Relaxed structures: La0.5Bi0.5ScO3/SrZrO3 on La0.5Bi0.5ScO3(001)

Each layer is strained to the substrate's lattice, and an alloy is one ordered cell. In a superlattice, the layers' middles were held while the interfaces relaxed.

Bulk SrZrO3, strained in its (001) plane, started from a⁻a⁻c⁺ tilts (SrZrO3), relaxed in r2SCAN:
{"group": "Pnma", "cell": {"a": 5.715, "b": 8.317, "c": 5.715}, "sites": [["O", "4c", 0.0165, 0.25, 0.0671], ["O", "8d", 0.2046, 0.0357, 0.7047], ["Sr", "4c", 0.0295, 0.75, 0.4954], ["Zr", "4a", 0, 0, 0]]}

Bulk SrZrO3, strained in its (001) plane, started from a⁻a⁻c⁻ tilts (SrZrO3), relaxed in r2SCAN:
{"group": "C2/c", "cell": {"a": 10.13, "b": 5.715, "c": 5.715, "beta": 124.15}, "sites": [["O", "4e", 0, 0.284, 0.25], ["O", "8f", 0.2355, 0.0583, 0.1773], ["Sr", "4e", 0, 0.2567, 0.75], ["Zr", "4d", 0.25, 0.25, 0.5]]}

A superlattice of the two layers (6 Bi, 5 La, 72 O, 11 Sc, 13 Sr and 13 Zr atoms), relaxed in r2SCAN:
120
Lattice="5.715 0 0 0 5.715 0 0 0 49.2911" pbc="T T T"
O 4.027 1.186 0.397
O 4.555 4.011 0.452
O 0.536 0.221 2.038
Bi 5.656 2.611 1.992
O 2.249 2.993 2.028
La 2.885 5.5 2.036
O 4.569 3.997 3.543
O 3.969 1.123 3.685
Sc 5.712 5.699 4.049
Sc 2.874 2.868 4.053
O 1.775 4.617 4.382
O 1.141 1.729 4.547
La 2.826 0.23 6.073
O 3.5 2.705 6.073
Bi 0.066 3.027 6.066
O 5.172 5.53 6.073
O 1.135 1.728 7.596
O 1.763 4.607 7.747
Sc 0 0 8.095
Sc 2.857 2.857 8.095
O 3.952 1.108 8.444
O 4.58 3.987 8.595
O 0.543 0.194 10.119
Bi 5.653 2.674 10.119
O 2.219 3.005 10.119
La 2.888 5.486 10.119
O 4.58 3.987 11.643
O 3.952 1.108 11.794
Sc 0 0 12.143
Sc 2.857 2.857 12.143
O 1.763 4.607 12.491
O 1.135 1.728 12.642
La 2.827 0.229 14.167
O 3.496 2.71 14.167
Bi 0.062 3.041 14.167
O 5.172 5.521 14.167
O 1.119 1.737 15.7
O 1.749 4.608 15.844
Sc 2.873 2.866 16.19
Sc 5.693 5.704 16.177
O 3.935 1.1 16.525
O 4.549 4.012 16.73
O 0.522 0.245 18.199
O 2.245 2.989 18.208
La 2.876 5.492 18.212
Bi 5.708 2.611 18.251
O 3.956 1.109 19.862
O 4.665 3.91 19.95
Sc 0.02 0.039 20.228
Sc 2.807 2.843 20.244
O 1.728 4.593 20.504
O 1.065 1.782 20.598
Bi 5.622 3.187 22.044
Sr 2.806 0.212 22.253
O 3.42 2.78 22.276
O 5.287 5.487 22.281
O 1.19 1.702 23.943
O 1.722 4.589 24.086
Zr 0.008 0.019 24.353
Zr 2.853 2.877 24.36
O 4.059 1.216 24.675
O 4.514 4.086 24.718
O 0.411 0.131 26.422
Sr 5.674 2.699 26.422
O 2.453 2.933 26.419
Sr 2.905 5.549 26.419
O 4.042 1.189 28.203
O 4.532 4.049 28.187
Zr 0.007 0.01 28.498
Zr 2.855 2.862 28.502
O 1.179 1.689 28.82
O 1.683 4.545 28.799
Sr 2.832 0.171 30.578
O 3.245 2.77 30.579
Sr 0.027 3.031 30.582
O 5.33 5.621 30.578
O 1.17 1.688 32.361
O 1.688 4.546 32.361
Zr 0 0 32.658
Zr 2.857 2.857 32.658
O 4.027 1.169 32.954
O 4.545 4.027 32.954
O 0.384 0.094 34.737
Sr 5.689 2.689 34.737
O 2.474 2.952 34.737
Sr 2.884 5.546 34.737
O 4.027 1.169 36.519
O 4.545 4.027 36.519
Zr 0 0 36.816
Zr 2.857 2.857 36.816
O 1.17 1.688 37.113
O 1.688 4.546 37.113
Sr 2.831 0.169 38.895
O 3.241 2.763 38.895
Sr 0.026 3.026 38.895
O 5.331 5.621 38.895
O 1.168 1.688 40.676
O 1.687 4.546 40.679
Zr 5.714 0 40.981
Zr 2.856 2.857 40.968
O 4.025 1.17 41.271
O 4.542 4.026 41.272
O 0.381 0.098 43.056
Sr 5.683 2.684 43.05
O 2.465 2.948 43.051
Sr 2.878 5.548 43.051
O 4.023 1.174 44.833
O 4.535 4.028 44.819
Zr 2.852 2.859 45.11
Zr 5.702 0.001 45.157
O 1.175 1.683 45.442
O 1.679 4.536 45.43
Sr 2.822 0.172 47.192
O 3.263 2.772 47.211
Sr 0.025 3.046 47.197
O 5.307 5.59 47.209
O 1.156 1.718 48.955
O 1.755 4.597 49.013
Zr 2.82 2.853 49.233
Sc 0.027 0.003 49.258
